Relaxed structures: Cmce BaSiN2(010) on P3221 SiO2(10-10)

2 cells of BaSiN2(010) on 3 of SiO2(10-10), with [100] along [0001]; the film is strained by −3.5% and −3.9% in the plane and +3.9% along its normal. The learned potential PET-MAD placed the film on the substrate, for up to three pairs of terminations. DFT then relaxed up to 6 Å on each side of the interface, with the rest of the substrate held and the rest of the film rigid, and the same atoms of each slab alone.

The interface (32 Ba, 64 N, 90 O and 77 Si atoms), relaxed in r2SCAN+rVV10:
263
Lattice="0 5.3827 0 -14.622 0 0 0 0 60.48" pbc="T T F"
O -10.149 4.505 7.416
O -5.275 4.505 7.416
O -0.401 4.505 7.416
Si -9.779 3.753 8.667
Si -4.905 3.753 8.667
Si -0.031 3.753 8.667
O -10.487 2.419 9.209
O -5.613 2.419 9.209
O -0.739 2.419 9.209
O -13.547 4.196 9.763
O -8.673 4.196 9.763
O -3.799 4.196 9.763
O -12.494 1.178 10.353
O -7.62 1.178 10.353
O -2.746 1.178 10.353
Si -11.027 1.794 10.598
Si -6.153 1.794 10.598
Si -1.279 1.794 10.598
Si -13.462 5.38 10.874
Si -8.588 5.38 10.874
Si -3.714 5.38 10.874
O -10.067 0.599 11.105
O -5.193 0.599 11.105
O -0.319 0.599 11.105
O -11.06 2.972 11.701
O -6.186 2.972 11.701
O -1.312 2.972 11.701
O -12.926 4.76 12.258
O -8.052 4.76 12.258
O -3.178 4.76 12.258
Si -12.003 3.579 12.861
Si -7.129 3.579 12.861
Si -2.255 3.579 12.861
O -12.946 2.396 13.425
O -8.072 2.396 13.425
O -3.198 2.396 13.425
O -11.078 4.193 14.026
O -6.204 4.193 14.026
O -1.33 4.193 14.026
O -10.093 1.19 14.594
O -5.219 1.19 14.594
O -0.345 1.19 14.594
Si -13.49 1.794 14.82
Si -8.616 1.794 14.82
Si -3.742 1.794 14.82
Si -11.053 0 15.12
Si -6.179 0 15.12
Si -1.305 0 15.12
O -12.53 0.604 15.346
O -7.656 0.604 15.346
O -2.782 0.604 15.346
O -13.515 2.984 15.914
O -8.641 2.984 15.914
O -3.767 2.984 15.914
O -10.51 4.779 16.512
O -5.636 4.779 16.512
O -0.762 4.779 16.512
Si -14.449 3.588 17.081
Si -9.575 3.588 17.081
Si -4.701 3.588 17.081
O -10.51 2.398 17.649
O -5.636 2.398 17.649
O -0.762 2.398 17.649
O -13.515 4.193 18.247
O -8.641 4.193 18.247
O -3.767 4.193 18.247
O -12.53 1.19 18.815
O -7.656 1.19 18.815
O -2.782 1.19 18.815
Si -11.053 1.794 19.041
Si -6.179 1.794 19.041
Si -1.305 1.794 19.041
Si -13.49 0 19.341
Si -8.616 0 19.341
Si -3.742 0 19.341
O -10.093 0.604 19.567
O -5.219 0.604 19.567
O -0.345 0.604 19.567
O -11.078 2.984 20.135
O -6.204 2.984 20.135
O -1.33 2.984 20.135
O -12.947 4.779 20.733
O -8.073 4.779 20.733
O -3.199 4.779 20.733
Si -12.012 3.588 21.302
Si -7.138 3.588 21.302
Si -2.264 3.588 21.302
O -12.947 2.398 21.87
O -8.073 2.398 21.87
O -3.199 2.398 21.87
O -11.078 4.193 22.468
O -6.204 4.193 22.468
O -1.33 4.193 22.468
O -10.093 1.19 23.036
O -5.219 1.19 23.036
O -0.345 1.19 23.036
Si -13.49 1.794 23.262
Si -8.616 1.794 23.262
Si -3.742 1.794 23.262
Si -11.072 0.008 23.538
Si -1.284 0.002 23.567
Si -6.164 5.36 23.581
O -2.776 0.597 23.748
O -12.531 0.6 23.77
O -7.644 0.623 23.838
O -8.584 3.023 24.345
O -3.759 2.98 24.345
O -13.576 2.914 24.422
O -10.515 4.789 24.923
O -0.622 4.89 24.938
O -5.715 4.639 24.96
Si -9.545 3.656 25.472
Si -14.37 3.7 25.612
Si -4.487 3.74 25.558
O -10.298 2.386 26.103
O -3.451 4.814 26.163
O -0.865 2.82 26.376
O -4.976 2.608 26.627
O -13.24 4.234 26.615
O -8.666 4.465 26.634
Si -8.299 0.451 27.319
O -6.804 0.854 27.284
O -11.659 0.603 27.512
Si -10.829 1.948 27.598
Si -3.056 5.262 27.667
O -2.103 1.157 27.834
Si -5.463 1.708 27.906
Si -1.356 2.637 27.929
Si -12.632 4.693 28.093
O -9.291 1.34 28.167
O -4.483 0.432 28.307
O -11.355 3.266 28.343
O -2.488 3.869 28.321
O -0.198 2.64 28.971
O -5.911 2.534 29.156
Ba -0.031 1.223 30.988
Ba -4.465 3.952 30.961
Ba -7.335 1.403 31.144
Ba -11.845 3.933 31.157
N -9.6 5.34 32.124
N -12.135 1.308 32.244
N -4.827 1.302 32.247
N -9.564 2.646 32.203
N -2.288 2.632 32.178
N -7.029 4.03 32.229
N -2.29 5.313 32.195
N -14.349 3.951 32.273
Si -10.445 1.296 32.711
Si -3.145 1.286 32.726
Si -8.723 4.023 32.705
Si -1.409 3.967 32.727
Si -12.476 1.301 33.967
Si -5.168 1.323 33.972
Si -14.012 3.981 33.989
Si -6.696 4.032 33.955
N -10.784 1.287 34.461
N -3.483 1.312 34.475
N -8.386 4.04 34.452
N -1.08 3.982 34.484
N -5.937 2.678 34.636
N -13.226 2.647 34.68
N -13.246 5.339 34.656
N -5.942 5.37 34.671
Ba -8.277 1.337 35.295
Ba -0.961 1.306 35.288
Ba -10.899 4 35.297
Ba -3.596 4.007 35.29
Ba -11.903 1.312 37.225
Ba -4.592 1.312 37.225
Ba -14.59 4.017 37.225
Ba -7.279 4.017 37.225
N -9.589 2.665 37.965
N -2.278 2.665 37.965
N -9.592 5.356 37.965
N -2.281 5.356 37.965
N -14.411 1.312 38.106
N -7.1 1.312 38.106
N -12.082 4.009 38.106
N -4.771 4.009 38.106
Si -8.79 1.319 38.612
Si -1.479 1.319 38.612
Si -10.391 4.01 38.614
Si -3.08 4.01 38.614
Si -14.046 1.318 39.834
Si -6.734 1.318 39.834
Si -12.446 4.01 39.833
Si -5.135 4.01 39.833
N -8.426 1.319 40.338
N -1.115 1.319 40.338
N -10.756 4.008 40.34
N -3.445 4.008 40.34
N -13.246 2.664 40.481
N -5.935 2.664 40.481
N -13.246 5.355 40.483
N -5.935 5.355 40.483
Ba -10.934 1.33 41.221
Ba -3.623 1.33 41.221
Ba -8.247 4.003 41.222
Ba -0.936 4.003 41.222
Ba -14.59 1.325 43.132
Ba -7.279 1.325 43.132
Ba -11.903 4.003 43.132
Ba -4.592 4.003 43.132
N -9.592 2.665 43.873
N -2.281 2.665 43.873
N -9.589 5.356 43.873
N -2.278 5.356 43.873
N -12.082 1.318 44.014
N -4.771 1.318 44.014
N -14.411 4.003 44.013
N -7.1 4.003 44.013
Si -10.391 1.318 44.521
Si -3.08 1.318 44.521
Si -8.79 4.01 44.52
Si -1.479 4.01 44.52
Si -12.446 1.319 45.74
Si -5.135 1.319 45.74
Si -14.046 4.009 45.741
Si -6.734 4.009 45.741
N -10.756 1.316 46.247
N -3.445 1.316 46.247
N -8.426 4.01 46.245
N -1.115 4.01 46.245
N -13.246 2.664 46.39
N -5.935 2.664 46.39
N -13.246 5.355 46.388
N -5.935 5.355 46.388
Ba -8.247 1.312 47.129
Ba -0.936 1.312 47.129
Ba -10.934 4.021 47.128
Ba -3.623 4.021 47.128
Ba -11.921 1.323 49.037
Ba -4.61 1.323 49.037
Ba -14.581 4.01 49.038
Ba -7.27 4.01 49.038
N -9.597 2.666 49.725
N -2.286 2.666 49.725
N -9.594 5.356 49.722
N -2.283 5.356 49.722
N -14.433 1.319 49.918
N -7.122 1.319 49.918
N -12.07 4.012 49.919
N -4.759 4.012 49.919
Si -8.816 1.32 50.4
Si -1.505 1.32 50.4
Si -10.377 4.012 50.4
Si -3.066 4.012 50.4
Si -14.091 1.319 51.653
Si -6.78 1.319 51.653
Si -12.411 4.012 51.653
Si -5.1 4.012 51.653
N -8.485 1.317 52.141
N -1.174 1.317 52.141
N -10.706 4.011 52.142
N -3.395 4.011 52.142
N -13.251 2.665 52.245
N -5.939 2.665 52.245
N -13.25 5.357 52.248
N -5.939 5.357 52.248
Ba -11.085 1.318 53.088
Ba -3.774 1.318 53.088
Ba -8.112 4.01 53.082
Ba -0.801 4.01 53.082

The strained slab of Cmce BaSiN2(010) alone (32 Ba, 64 N and 32 Si atoms), relaxed in r2SCAN+rVV10:
128
Lattice="0 5.3827 0 -14.622 0 0 0 0 35.84" pbc="T T F"
Ba -7.455 1.439 7.09
Ba -0.144 1.439 7.09
Ba -11.809 4.129 7.09
Ba -4.498 4.129 7.09
N -9.632 0.092 7.856
N -2.321 0.092 7.856
N -9.632 2.784 7.858
N -2.321 2.784 7.858
N -12.168 1.437 7.95
N -4.857 1.437 7.95
N -14.407 4.13 7.95
N -7.096 4.13 7.95
Si -10.471 1.438 8.44
Si -3.16 1.438 8.44
Si -8.793 4.13 8.441
Si -1.482 4.13 8.441
Si -12.502 1.437 9.691
Si -5.191 1.437 9.691
Si -14.073 4.13 9.691
Si -6.762 4.13 9.691
N -10.814 1.437 10.176
N -3.503 1.437 10.176
N -8.451 4.13 10.176
N -1.14 4.13 10.176
N -13.288 2.783 10.348
N -5.977 2.783 10.348
N -13.288 0.092 10.351
N -5.977 0.092 10.351
Ba -8.301 1.44 11.063
Ba -0.99 1.44 11.063
Ba -10.964 4.127 11.064
Ba -3.653 4.127 11.064
Ba -11.947 1.431 12.969
Ba -4.636 1.431 12.969
Ba -7.323 4.136 12.969
Ba -0.012 4.136 12.969
N -9.636 0.092 13.709
N -2.325 0.092 13.709
N -9.634 2.784 13.709
N -2.323 2.784 13.709
N -14.455 1.431 13.85
N -7.144 1.431 13.85
N -12.126 4.128 13.85
N -4.815 4.128 13.85
Si -8.835 1.438 14.356
Si -1.523 1.438 14.356
Si -10.435 4.129 14.357
Si -3.124 4.129 14.357
Si -14.09 1.437 15.578
Si -6.779 1.437 15.578
Si -12.49 4.13 15.577
Si -5.179 4.13 15.577
N -8.47 1.438 16.082
N -1.159 1.438 16.082
N -10.8 4.127 16.084
N -3.489 4.127 16.084
N -13.29 0.091 16.226
N -5.979 0.091 16.226
N -13.29 2.783 16.224
N -5.979 2.783 16.224
Ba -10.979 1.449 16.965
Ba -3.667 1.449 16.965
Ba -8.291 4.122 16.965
Ba -0.98 4.122 16.965
Ba -7.323 1.444 18.876
Ba -0.012 1.444 18.876
Ba -11.947 4.122 18.876
Ba -4.636 4.122 18.876
N -9.634 0.093 19.616
N -2.323 0.093 19.616
N -9.636 2.784 19.616
N -2.325 2.784 19.616
N -12.126 1.437 19.757
N -4.815 1.437 19.757
N -14.455 4.122 19.757
N -7.144 4.122 19.757
Si -10.435 1.437 20.264
Si -3.124 1.437 20.264
Si -8.835 4.129 20.263
Si -1.523 4.129 20.263
Si -12.49 1.438 21.484
Si -5.179 1.438 21.484
Si -14.09 4.128 21.485
Si -6.779 4.128 21.485
N -10.8 1.435 21.991
N -3.489 1.435 21.991
N -8.47 4.13 21.989
N -1.159 4.13 21.989
N -13.29 0.092 22.131
N -5.979 0.092 22.131
N -13.29 2.783 22.133
N -5.979 2.783 22.133
Ba -8.291 1.431 22.873
Ba -0.98 1.431 22.873
Ba -10.979 4.14 22.872
Ba -3.667 4.14 22.872
Ba -11.965 1.442 24.781
Ba -4.654 1.442 24.781
Ba -7.314 4.129 24.782
Ba -0.003 4.129 24.782
N -9.638 0.092 25.466
N -2.327 0.092 25.466
N -9.641 2.785 25.469
N -2.33 2.785 25.469
N -14.477 1.439 25.662
N -7.166 1.439 25.662
N -12.114 4.131 25.663
N -4.803 4.131 25.663
Si -8.86 1.439 26.144
Si -1.549 1.439 26.144
Si -10.421 4.131 26.144
Si -3.11 4.131 26.144
Si -14.136 1.438 27.397
Si -6.825 1.438 27.397
Si -12.455 4.131 27.397
Si -5.144 4.131 27.397
N -8.529 1.436 27.884
N -1.218 1.436 27.884
N -10.75 4.13 27.886
N -3.439 4.13 27.886
N -13.294 0.093 27.992
N -5.983 0.093 27.992
N -13.295 2.784 27.988
N -5.984 2.784 27.988
Ba -11.129 1.437 28.831
Ba -3.818 1.437 28.831
Ba -8.156 4.129 28.826
Ba -0.845 4.129 28.826

The interface (32 Ba, 64 N, 90 O and 77 Si atoms), relaxed in r2SCAN+rVV10:
263
Lattice="0 5.3827 0 -14.622 0 0 0 0 60.48" pbc="T T F"
O -13.638 3.945 7.435
O -8.764 3.945 7.435
O -3.89 3.945 7.435
O -11.87 0.761 7.673
O -6.996 0.761 7.673
O -2.122 0.761 7.673
Si -13.154 5.165 8.224
Si -8.28 5.165 8.224
Si -3.406 5.165 8.224
Si -10.784 1.584 8.442
Si -5.91 1.584 8.442
Si -1.036 1.584 8.442
O -14.216 1.032 8.53
O -9.342 1.032 8.53
O -4.468 1.032 8.53
O -11.064 2.802 9.386
O -6.19 2.802 9.386
O -1.316 2.802 9.386
O -12.652 4.863 9.788
O -7.778 4.863 9.788
O -2.904 4.863 9.788
Si -11.986 3.586 10.484
Si -7.112 3.586 10.484
Si -2.238 3.586 10.484
O -12.996 2.469 11.059
O -8.122 2.469 11.059
O -3.248 2.469 11.059
O -11.05 4.16 11.67
O -6.176 4.16 11.67
O -1.302 4.16 11.67
O -10.09 1.18 12.193
O -5.216 1.18 12.193
O -0.342 1.18 12.193
Si -13.493 1.802 12.438
Si -8.619 1.802 12.438
Si -3.745 1.802 12.438
Si -11.053 0 12.739
Si -6.179 0 12.739
Si -1.305 0 12.739
O -12.53 0.604 12.965
O -7.656 0.604 12.965
O -2.782 0.604 12.965
O -13.515 2.984 13.533
O -8.641 2.984 13.533
O -3.767 2.984 13.533
O -10.51 4.779 14.131
O -5.636 4.779 14.131
O -0.762 4.779 14.131
Si -14.449 3.588 14.699
Si -9.575 3.588 14.699
Si -4.701 3.588 14.699
O -10.51 2.398 15.268
O -5.636 2.398 15.268
O -0.762 2.398 15.268
O -13.515 4.193 15.866
O -8.641 4.193 15.866
O -3.767 4.193 15.866
O -12.53 1.19 16.434
O -7.656 1.19 16.434
O -2.782 1.19 16.434
Si -11.053 1.794 16.66
Si -6.179 1.794 16.66
Si -1.305 1.794 16.66
Si -13.49 0 16.96
Si -8.616 0 16.96
Si -3.742 0 16.96
O -10.093 0.604 17.186
O -5.219 0.604 17.186
O -0.345 0.604 17.186
O -11.078 2.984 17.754
O -6.204 2.984 17.754
O -1.33 2.984 17.754
O -12.947 4.779 18.352
O -8.073 4.779 18.352
O -3.199 4.779 18.352
Si -12.012 3.588 18.92
Si -7.138 3.588 18.92
Si -2.264 3.588 18.92
O -12.947 2.398 19.489
O -8.073 2.398 19.489
O -3.199 2.398 19.489
O -11.078 4.193 20.087
O -6.204 4.193 20.087
O -1.33 4.193 20.087
O -10.093 1.19 20.655
O -5.219 1.19 20.655
O -0.345 1.19 20.655
Si -13.49 1.794 20.881
Si -8.616 1.794 20.881
Si -3.742 1.794 20.881
Si -11.053 0 21.181
Si -6.179 0 21.181
Si -1.305 0 21.181
O -12.53 0.604 21.407
O -7.656 0.604 21.407
O -2.782 0.604 21.407
O -13.515 2.984 21.975
O -8.641 2.984 21.975
O -3.767 2.984 21.975
O -10.517 4.719 22.583
O -0.75 4.776 22.554
O -5.566 4.854 22.565
Si -4.676 3.631 23.134
Si -9.539 3.555 23.156
Si -14.319 3.738 23.189
O -10.31 2.257 23.772
O -5.764 2.638 23.777
O -13.321 4.619 24.125
O -0.486 2.725 24.15
O -3.618 4.108 24.24
O -8.596 4.082 24.343
O -2.425 1.045 24.418
O -7.613 1.077 24.618
Si -6.167 1.72 25.036
Si -3.488 0.065 25.133
O -12.302 1.477 25.14
O -4.978 0.659 25.226
Si -10.747 1.826 25.252
Si -1.289 1.849 25.253
Si -13.293 0.215 25.415
Si -8.229 5.212 25.416
O -9.933 0.372 25.823
O -0.122 0.804 25.826
O -10.478 3.051 26.266
O -2.079 2.66 26.395
O -6.45 2.396 26.455
O -12.456 4.8 26.577
O -7.247 4.766 26.581
O -2.91 5.102 26.594
Si -10.886 4.506 26.906
Si -3.22 3.604 27.246
Si -5.954 3.73 27.282
O -10.353 4.759 28.324
O -2.834 3.487 28.766
O -6.197 3.781 28.829
Ba -7.988 2.7 30.519
Ba -4.022 5.06 30.536
Ba -1.09 2.553 30.615
Ba -11.04 5.223 30.76
N -13.367 1.181 31.695
N -13.358 3.864 31.664
N -6.056 1.206 31.78
N -10.79 2.537 31.779
N -8.539 5.18 31.848
N -1.298 5.184 31.796
N -3.472 2.484 31.88
N -5.98 3.886 31.996
Si -12.491 2.526 32.237
Si -14.218 5.205 32.237
Si -5.14 2.483 32.391
Si -6.88 5.25 32.384
Si -10.462 2.528 33.506
Si -1.595 5.167 33.534
Si -3.101 2.462 33.592
Si -8.929 5.214 33.563
N -12.155 2.53 33.989
N -14.517 5.176 33.992
N -4.783 2.43 34.127
N -7.257 5.269 34.117
N -9.724 1.175 34.211
N -9.697 3.861 34.23
N -2.33 1.12 34.273
N -2.333 3.819 34.252
Ba -7.347 2.522 34.868
Ba -0.008 2.486 34.872
Ba -12.03 5.204 34.873
Ba -4.695 5.159 34.882
Ba -11.015 2.503 36.808
Ba -3.704 2.503 36.808
Ba -8.329 5.181 36.808
Ba -1.018 5.181 36.808
N -13.326 1.151 37.548
N -6.015 1.151 37.548
N -13.328 3.843 37.548
N -6.017 3.843 37.548
N -8.507 2.496 37.69
N -1.196 2.496 37.69
N -10.836 5.181 37.689
N -3.525 5.181 37.689
Si -14.127 2.496 38.197
Si -6.816 2.496 38.197
Si -12.527 5.188 38.195
Si -5.216 5.188 38.195
Si -8.871 2.497 39.416
Si -1.561 2.497 39.416
Si -10.471 5.187 39.417
Si -3.16 5.187 39.417
N -14.492 2.494 39.923
N -7.181 2.494 39.923
N -12.162 5.188 39.921
N -4.851 5.188 39.921
N -9.672 1.151 40.064
N -2.361 1.151 40.064
N -9.671 3.842 40.066
N -2.36 3.842 40.066
Ba -11.983 2.49 40.805
Ba -4.672 2.49 40.805
Ba -7.36 5.199 40.804
Ba -0.049 5.199 40.804
Ba -8.329 2.49 42.715
Ba -1.018 2.49 42.715
Ba -11.015 5.194 42.715
Ba -3.704 5.194 42.715
N -13.328 1.151 43.456
N -6.017 1.151 43.456
N -13.326 3.843 43.456
N -6.015 3.843 43.456
N -10.836 2.49 43.596
N -3.525 2.49 43.596
N -8.507 5.187 43.597
N -1.196 5.187 43.597
Si -12.527 2.497 44.103
Si -5.216 2.497 44.103
Si -14.127 5.187 44.104
Si -6.816 5.187 44.104
Si -10.471 2.496 45.324
Si -3.16 2.496 45.324
Si -8.871 5.188 45.323
Si -1.561 5.188 45.323
N -12.162 2.497 45.828
N -4.851 2.497 45.828
N -14.492 5.186 45.83
N -7.181 5.186 45.83
N -9.671 1.15 45.973
N -2.36 1.15 45.973
N -9.672 3.842 45.971
N -2.361 3.842 45.971
Ba -7.36 2.508 46.711
Ba -0.049 2.508 46.711
Ba -11.983 5.181 46.712
Ba -4.672 5.181 46.712
Ba -11.007 2.496 48.621
Ba -3.696 2.496 48.621
Ba -8.346 5.192 48.62
Ba -1.035 5.192 48.62
N -13.333 1.152 49.308
N -6.022 1.152 49.308
N -13.33 3.842 49.305
N -6.019 3.842 49.305
N -8.495 2.498 49.502
N -1.184 2.498 49.502
N -10.858 5.189 49.501
N -3.547 5.189 49.501
Si -14.113 2.498 49.984
Si -6.802 2.498 49.984
Si -12.552 5.189 49.983
Si -5.241 5.189 49.983
Si -8.836 2.498 51.236
Si -1.525 2.498 51.236
Si -10.517 5.188 51.236
Si -3.206 5.188 51.236
N -14.442 2.497 51.725
N -7.131 2.497 51.725
N -12.222 5.186 51.724
N -4.91 5.186 51.724
N -9.676 1.151 51.828
N -2.365 1.151 51.828
N -9.676 3.844 51.831
N -2.365 3.844 51.831
Ba -11.848 2.497 52.665
Ba -4.537 2.497 52.665
Ba -7.51 5.188 52.671
Ba -0.199 5.188 52.671
